Relaxed point defects in Rb2Pd3S4 (Fmmm)

Each is one defect in a periodic cell, named by the atoms that it adds and removes. Nearby atoms may have rearranged, and its site needn't be the most stable one. Unless it was free, the lattice is the bulk crystal's, which may come from another functional.

One interstitial H atom (HPd18Rb12S24, charge +1), loosely relaxed in r2SCAN:
55
Lattice="0 10.6022 0 9.404 0 6.7702 9.404 0 -6.7702" pbc="T T T"
Pd 9.43 5.279 -6.619
S 9.438 7.105 -5.16
S 9.41 3.362 -5.148
Rb 9.423 10.448 -4.61
H 9.426 2.932 -3.854
Rb 6.264 0.023 -2.164
Rb 12.583 0.005 -2.168
Rb 3.143 5.32 -2.167
Rb 15.709 5.285 -2.165
Rb 9.422 5.463 -2.111
S 9.414 1.879 -1.675
S 6.247 3.586 -1.594
S 12.595 3.563 -1.593
S 6.292 7.14 -1.57
S 12.561 7.116 -1.569
S 9.433 8.868 -1.594
S 3.116 1.823 -1.503
S 15.717 1.789 -1.495
S 3.113 8.815 -1.541
S 15.742 8.785 -1.535
Pd 9.431 0.074 -0.101
Pd 7.853 2.716 -0.101
Pd 10.98 2.711 -0.101
Pd 10.994 8.009 -0.05
Pd 3.167 0.002 -0.012
Pd 4.737 2.681 -0.024
Pd 14.098 2.652 -0.016
Pd 12.549 5.331 -0.044
Pd 6.301 5.355 -0.045
Pd 1.593 7.93 0.029
Pd 14.13 7.949 -0.024
Pd 17.271 7.916 0.034
Pd 4.728 7.983 -0.027
Pd 7.862 8.024 -0.049
Pd 15.674 10.571 -0.001
Pd 1.615 2.593 0.101
Pd 17.211 2.578 0.102
S 9.415 1.848 1.424
S 12.512 3.538 1.477
S 6.327 3.559 1.474
S 6.32 7.135 1.495
S 12.53 7.111 1.496
S 3.17 8.832 1.521
S 15.686 8.796 1.527
S 9.434 8.929 1.458
S 15.582 1.721 1.56
S 3.254 1.752 1.553
Rb 6.335 0.034 2.132
Rb 12.511 0.01 2.134
Rb 9.424 5.338 2.115
Rb 15.582 5.335 2.158
Rb 3.261 5.361 2.158
Rb 9.423 -0.001 4.608
S 9.434 6.946 5.338
S 9.408 3.489 5.387

One interstitial H atom (HPd18Rb12S24, charge -1), loosely relaxed in r2SCAN:
55
Lattice="0 10.6022 0 9.404 0 6.7702 9.404 0 -6.7702" pbc="T T T"
Pd 9.358 5.553 -6.514
S 9.399 3.494 -5.406
S 9.356 7.503 -4.94
Rb 9.375 0.198 -4.605
Rb 9.371 5.312 -2.263
Rb 12.497 0 -2.148
Rb 2.964 5.314 -2.052
Rb 15.764 5.333 -2.061
Rb 6.256 10.585 -2.146
S 3.216 1.706 -1.579
S 15.57 1.736 -1.589
S 12.494 3.555 -1.555
S 9.389 1.791 -1.538
S 6.278 3.536 -1.549
S 6.239 7.081 -1.509
S 12.49 7.094 -1.513
S 3.132 8.781 -1.455
S 9.362 8.826 -1.521
S 15.596 8.806 -1.462
Pd 1.564 2.57 -0.131
Pd 17.229 2.587 -0.138
Pd 3.182 -0.001 0.034
Pd 9.383 0.008 0.002
Pd 15.579 0.028 0.024
Pd 4.71 2.656 -0.024
Pd 7.827 2.654 -0.002
Pd 10.952 2.661 -0.007
Pd 14.069 2.68 -0.033
Pd 6.266 5.295 0.013
Pd 12.488 5.312 0.012
Pd 7.81 7.95 0.023
Pd 10.917 7.952 0.02
Pd 4.709 7.942 0.072
Pd 14.021 7.964 0.063
Pd 1.557 8.043 0.165
Pd 17.166 8.054 0.159
S 3.115 1.842 1.502
S 9.394 1.784 1.53
S 15.67 1.87 1.489
S 6.26 3.515 1.542
S 12.517 3.527 1.538
S 6.283 7.05 1.584
S 12.453 7.066 1.582
S 9.364 8.836 1.553
S 3.207 8.874 1.634
S 15.518 8.902 1.624
Rb 3.085 5.305 2.15
Rb 6.261 0.015 2.175
Rb 12.482 0.03 2.175
Rb 9.372 5.291 2.188
Rb 15.646 5.329 2.156
Rb 9.371 10.441 4.627
S 9.409 3.081 4.915
S 9.359 7.234 5.395
H 9.366 4.624 5.753

One interstitial H atom (HPd18Rb12S24, atomic moments summing to 0.8 μB), loosely relaxed in r2SCAN:
55
Lattice="0 10.6022 0 9.404 0 6.7702 9.404 0 -6.7702" pbc="T T T"
Pd 9.36 5.41 -6.502
S 9.386 3.429 -5.257
S 9.367 7.296 -5.039
Rb 9.374 0.072 -4.564
Rb 9.373 5.298 -2.19
Rb 6.243 0.006 -2.128
Rb 12.508 0.013 -2.129
Rb 3.108 5.352 -2.111
Rb 15.644 5.362 -2.113
S 3.154 1.76 -1.551
S 15.608 1.777 -1.554
S 9.381 1.794 -1.512
S 6.26 3.538 -1.522
S 12.498 3.546 -1.524
S 6.226 7.099 -1.505
S 12.517 7.105 -1.507
S 3.099 8.811 -1.471
S 9.371 8.83 -1.519
S 15.642 8.826 -1.471
Pd 1.538 2.628 -0.055
Pd 17.227 2.641 -0.057
Pd 3.119 0.018 0.029
Pd 9.379 0.009 0.016
Pd 15.634 0.036 0.026
Pd 4.685 2.666 -0.001
Pd 7.815 2.66 0.021
Pd 10.948 2.662 0.02
Pd 14.078 2.683 -0.001
Pd 6.248 5.312 0.023
Pd 12.505 5.32 0.022
Pd 7.807 7.962 0.018
Pd 10.936 7.964 0.018
Pd 1.544 7.981 0.118
Pd 4.682 7.971 0.055
Pd 14.059 7.983 0.053
Pd 17.195 7.991 0.118
S 3.083 1.844 1.515
S 15.68 1.86 1.512
S 9.383 1.784 1.553
S 6.242 3.529 1.553
S 12.518 3.536 1.553
S 6.258 7.087 1.569
S 12.488 7.093 1.569
S 9.371 8.828 1.551
S 3.145 8.873 1.603
S 15.594 8.889 1.6
Rb 9.376 5.339 2.111
Rb 6.253 0.017 2.176
Rb 12.495 0.024 2.175
Rb 3.118 5.325 2.182
Rb 15.625 5.338 2.182
Rb 9.375 10.431 4.629
S 9.387 3.251 4.994
H 9.391 4.596 5.329
S 9.366 7.115 5.349
